Relaxed structures from a DFT study of AlMe3 adsorbed on Co(0001), with a full layer of H in fcc hollows

They can include metastable forms and reference structures, such as a clean host or a free molecule. Learned potentials proposed many of the starting structures, and made any amorphous part.

A slab (AlC3Co64H25, net moment 115.7 μB), relaxed in r2SCAN+rVV10 with the first 32 atoms held:
93
Lattice="9.8533 0 0 -4.9267 8.5332 0 0 0 28" pbc="T T F"
Co 0 1.422 5
Co 2.463 1.422 5
Co 4.927 1.422 5
Co 7.39 1.422 5
Co -1.232 3.555 5
Co 1.232 3.555 5
Co 3.695 3.555 5
Co 6.158 3.555 5
Co -2.463 5.689 5
Co 0 5.689 5
Co 2.463 5.689 5
Co 4.927 5.689 5
Co -3.695 7.822 5
Co -1.232 7.822 5
Co 1.232 7.822 5
Co 3.695 7.822 5
Co 1.232 0.711 7.001
Co 3.695 0.711 7.001
Co 6.158 0.711 7.001
Co 8.622 0.711 7.001
Co 0 2.844 7.001
Co 2.463 2.844 7.001
Co 4.927 2.844 7.001
Co 7.39 2.844 7.001
Co -1.232 4.978 7.001
Co 1.232 4.978 7.001
Co 3.695 4.978 7.001
Co 6.158 4.978 7.001
Co -2.463 7.111 7.001
Co 0 7.111 7.001
Co 2.463 7.111 7.001
Co 4.927 7.111 7.001
Co 2.438 1.433 9.05
Co 7.37 1.434 9.049
Co 4.904 5.704 9.05
Co -0.022 1.436 9.055
Co 4.902 1.436 9.054
Co -1.256 3.568 9.053
Co 1.209 3.568 9.052
Co 3.674 3.569 9.052
Co 6.135 3.566 9.053
Co -2.486 5.701 9.052
Co -0.023 5.702 9.053
Co 2.441 5.699 9.052
Co -3.717 7.834 9.054
Co -1.253 7.836 9.052
Co 1.209 7.835 9.052
Co 3.671 7.834 9.055
Co 3.678 0.724 11.037
Co 6.124 0.729 11.027
Co 8.621 0.718 11.046
Co -0.027 2.869 11.018
Co 2.451 2.859 11.024
Co 4.903 2.857 11.039
Co 7.364 2.861 11.037
Co -1.255 4.989 11.046
Co 1.207 4.989 11.04
Co 3.674 4.989 11.035
Co 6.137 4.977 11.025
Co -2.471 7.121 11.014
Co -0.021 7.126 11.044
Co 2.436 7.11 11.018
Co 1.193 0.709 11.051
Co 4.895 7.144 11.053
H 2.449 0.015 11.947
H 7.36 0.012 11.909
H 8.597 2.149 11.947
H 1.216 2.15 11.916
H 6.14 6.402 11.909
H 4.909 0.007 11.974
H 3.675 2.14 11.964
H 6.143 2.145 11.963
H -0.018 4.279 11.97
H 2.442 4.278 11.957
H 4.903 4.279 11.961
H 7.374 4.279 11.972
H -1.247 6.406 11.966
H 1.209 6.41 11.965
H 3.677 6.404 11.958
H 9.837 0.008 12.063
H 7.535 1.146 14.25
H 2.179 1.446 14.246
H 5.116 5.929 14.249
H 0.752 2.488 14.307
H -3.12 6.644 14.294
H 2.416 7.922 14.299
Al -4.91 8.528 14.453
C 7.934 0.225 14.683
C 1.184 1.557 14.684
C 5.714 6.736 14.681
H 7.735 0.279 15.762
H 1.333 1.697 15.763
H 5.771 6.537 15.759

A slab (AlC3Co64H25, net moment 115.7 μB), relaxed in r2SCAN+rVV10 with the first 32 atoms held:
93
Lattice="9.8533 0 0 -4.9267 8.5332 0 0 0 28" pbc="T T F"
Co 0 1.422 5
Co 2.463 1.422 5
Co 4.927 1.422 5
Co 7.39 1.422 5
Co -1.232 3.555 5
Co 1.232 3.555 5
Co 3.695 3.555 5
Co 6.158 3.555 5
Co -2.463 5.689 5
Co 0 5.689 5
Co 2.463 5.689 5
Co 4.927 5.689 5
Co -3.695 7.822 5
Co -1.232 7.822 5
Co 1.232 7.822 5
Co 3.695 7.822 5
Co 1.232 0.711 7.001
Co 3.695 0.711 7.001
Co 6.158 0.711 7.001
Co 8.622 0.711 7.001
Co 0 2.844 7.001
Co 2.463 2.844 7.001
Co 4.927 2.844 7.001
Co 7.39 2.844 7.001
Co -1.232 4.978 7.001
Co 1.232 4.978 7.001
Co 3.695 4.978 7.001
Co 6.158 4.978 7.001
Co -2.463 7.111 7.001
Co 0 7.111 7.001
Co 2.463 7.111 7.001
Co 4.927 7.111 7.001
Co -0.025 1.436 9.057
Co 2.438 1.435 9.053
Co 4.902 1.437 9.054
Co 7.367 1.435 9.053
Co -1.255 3.569 9.053
Co 1.206 3.569 9.053
Co 3.671 3.569 9.053
Co 6.133 3.57 9.054
Co -2.489 5.701 9.054
Co -0.025 5.703 9.053
Co 2.44 5.702 9.054
Co 4.902 5.702 9.053
Co -3.719 7.837 9.053
Co -1.256 7.835 9.053
Co 1.206 7.835 9.053
Co 3.67 7.837 9.053
Co 1.201 0.728 11.04
Co 3.678 0.726 11.029
Co 6.129 0.726 11.031
Co 8.605 0.727 11.039
Co -0.023 2.851 11.038
Co 2.442 2.859 11.035
Co 4.903 2.856 11.039
Co 7.363 2.86 11.034
Co -1.26 4.995 11.032
Co 1.212 4.995 11.03
Co 3.671 4.991 11.038
Co 6.136 4.991 11.039
Co -2.485 7.117 11.029
Co -0.024 7.125 11.045
Co 2.438 7.119 11.029
Co 4.902 7.122 11.035
H 2.445 0.01 11.931
H 7.365 0.009 11.934
H -0.021 4.283 11.935
H 4.907 0.009 11.969
H 9.834 0.002 11.971
H 1.221 2.148 11.969
H 3.672 2.145 11.962
H 6.14 2.144 11.963
H 8.591 2.149 11.964
H 2.442 4.276 11.962
H 4.906 4.278 11.963
H 7.372 4.277 11.964
H -1.249 6.412 11.969
H 1.209 6.412 11.966
H 3.676 6.412 11.961
H 6.136 6.413 11.961
H 2.558 0.931 14.313
H 7.307 0.936 14.317
H -0.876 3.823 14.317
H 0.893 3.822 14.317
H -3.254 7.933 14.31
H 3.262 7.936 14.315
Al 0.006 1.385 14.552
C 1.696 0.408 14.733
C 8.169 0.412 14.736
C 0.008 3.337 14.737
H 1.896 0.29 15.806
H 7.969 0.296 15.81
H 0.008 3.567 15.811

A slab (AlC3Co64H25, net moment 98.7 μB), relaxed in rev-vdW-DF2 with the first 32 atoms held:
93
Lattice="9.8918 0 0 -4.9459 8.5665 0 0 0 28.1092" pbc="T T F"
Co 0 1.428 5.019
Co 2.473 1.428 5.019
Co 4.946 1.428 5.019
Co 7.419 1.428 5.019
Co -1.237 3.569 5.019
Co 1.237 3.569 5.019
Co 3.709 3.569 5.019
Co 6.182 3.569 5.019
Co -2.473 5.711 5.019
Co 0 5.711 5.019
Co 2.473 5.711 5.019
Co 4.946 5.711 5.019
Co -3.709 7.853 5.019
Co -1.237 7.853 5.019
Co 1.237 7.853 5.019
Co 3.709 7.853 5.019
Co 1.237 0.714 7.028
Co 3.709 0.714 7.028
Co 6.182 0.714 7.028
Co 8.656 0.714 7.028
Co 0 2.855 7.028
Co 2.473 2.855 7.028
Co 4.946 2.855 7.028
Co 7.419 2.855 7.028
Co -1.237 4.997 7.028
Co 1.237 4.997 7.028
Co 3.709 4.997 7.028
Co 6.182 4.997 7.028
Co -2.473 7.139 7.028
Co 0 7.139 7.028
Co 2.473 7.139 7.028
Co 4.946 7.139 7.028
Co 0 1.427 9.049
Co 2.471 1.428 9.047
Co 4.943 1.428 9.049
Co 7.418 1.429 9.047
Co -1.239 3.57 9.047
Co 1.235 3.571 9.047
Co 3.709 3.571 9.047
Co 6.181 3.569 9.047
Co -2.474 5.713 9.049
Co -0.001 5.711 9.047
Co 2.472 5.712 9.049
Co 4.944 5.711 9.047
Co -3.71 7.853 9.047
Co -1.238 7.854 9.047
Co 1.236 7.853 9.047
Co 3.707 7.854 9.047
Co 1.236 0.713 11.031
Co 3.705 0.716 11.032
Co 6.184 0.716 11.025
Co 8.652 0.715 11.031
Co -0.005 2.859 11.025
Co 2.473 2.859 11.024
Co 4.944 2.858 11.03
Co 7.417 2.857 11.031
Co -1.238 4.997 11.031
Co 1.234 4.999 11.032
Co 3.707 4.998 11.032
Co 6.18 4.995 11.025
Co -2.474 7.142 11.032
Co -0.001 7.137 11.024
Co 2.471 7.14 11.033
Co 4.941 7.14 11.024
H 4.944 0.004 11.933
H 1.228 2.148 11.933
H 6.175 6.423 11.934
H 2.469 0.003 11.974
H 7.413 0.003 11.956
H 9.885 0.005 11.951
H 3.707 2.146 11.951
H 6.176 2.144 11.953
H 8.651 2.143 11.953
H -0.005 4.286 11.956
H 2.467 4.285 11.954
H 4.941 4.287 11.955
H 7.414 4.288 11.953
H -1.242 6.425 11.95
H 1.231 6.429 11.955
H 3.705 6.428 11.955
H 4.885 1.069 14.338
H 0.399 1.545 14.339
H -2.717 5.988 14.335
H 1.881 2.537 14.362
H 5.574 6.774 14.366
H 0.059 7.856 14.361
Al 2.505 0.011 14.604
C 4.463 0.152 14.779
C 1.404 1.637 14.781
C -3.298 6.811 14.781
H 4.704 0.183 15.858
H 1.257 1.831 15.86
H -3.387 6.585 15.86

A slab (AlC3Co64H25, net moment 100.6 μB), relaxed in vdW-DF2 with the first 32 atoms held:
93
Lattice="10.2031 0 0 -5.1016 8.8362 0 0 0 28.994" pbc="T T F"
Co 0 1.472 5.178
Co 2.55 1.472 5.178
Co 5.102 1.472 5.178
Co 7.652 1.472 5.178
Co -1.276 3.681 5.178
Co 1.276 3.681 5.178
Co 3.826 3.681 5.178
Co 6.377 3.681 5.178
Co -2.55 5.891 5.178
Co 0 5.891 5.178
Co 2.55 5.891 5.178
Co 5.102 5.891 5.178
Co -3.826 8.1 5.178
Co -1.276 8.1 5.178
Co 1.276 8.1 5.178
Co 3.826 8.1 5.178
Co 1.276 0.736 7.25
Co 3.826 0.736 7.25
Co 6.377 0.736 7.25
Co 8.928 0.736 7.25
Co 0 2.945 7.25
Co 2.55 2.945 7.25
Co 5.102 2.945 7.25
Co 7.652 2.945 7.25
Co -1.276 5.155 7.25
Co 1.276 5.155 7.25
Co 3.826 5.155 7.25
Co 6.377 5.155 7.25
Co -2.55 7.363 7.25
Co 0 7.363 7.25
Co 2.55 7.363 7.25
Co 5.102 7.363 7.25
Co -0.003 1.474 9.333
Co 2.548 1.474 9.331
Co 5.098 1.474 9.333
Co 7.65 1.475 9.333
Co -1.279 3.683 9.333
Co 1.272 3.684 9.333
Co 3.824 3.684 9.333
Co 6.374 3.682 9.333
Co -2.553 5.892 9.333
Co -0.003 5.891 9.333
Co 2.548 5.892 9.335
Co 5.098 5.892 9.333
Co -3.829 8.101 9.331
Co -1.278 8.101 9.331
Co 1.273 8.101 9.333
Co 3.822 8.102 9.333
Co 1.273 0.736 11.377
Co 3.818 0.739 11.377
Co 6.376 0.74 11.376
Co 8.922 0.739 11.381
Co 2.548 2.95 11.375
Co 5.098 2.949 11.381
Co 7.648 2.948 11.383
Co -0.008 2.95 11.376
Co -1.279 5.155 11.381
Co 1.27 5.157 11.383
Co 3.821 5.157 11.382
Co 6.372 5.153 11.376
Co -2.554 7.369 11.377
Co -0.004 7.363 11.374
Co 2.546 7.366 11.383
Co 5.094 7.367 11.374
H 2.542 0.004 12.289
H 5.094 0.006 12.253
H 7.644 0.004 12.275
H 10.196 0.007 12.269
H 1.266 2.214 12.253
H 3.82 2.212 12.269
H 6.367 2.213 12.273
H 8.92 2.212 12.273
H -0.008 4.423 12.275
H 2.541 4.421 12.274
H 5.093 4.423 12.274
H 7.645 4.424 12.273
H -1.286 6.631 12.269
H 1.266 6.633 12.274
H 3.819 6.632 12.274
H 6.369 6.63 12.253
H 4.912 1.013 14.856
H 0.464 1.53 14.852
H 1.945 2.503 14.866
H -2.861 6.254 14.853
H 5.759 7.049 14.862
H -0.087 8.081 14.861
Al -2.563 8.823 15.221
C 4.513 0.104 15.319
C 1.449 1.638 15.319
C -3.448 7.053 15.318
H 4.825 0.126 16.371
H 1.269 1.893 16.372
H -3.583 6.771 16.37
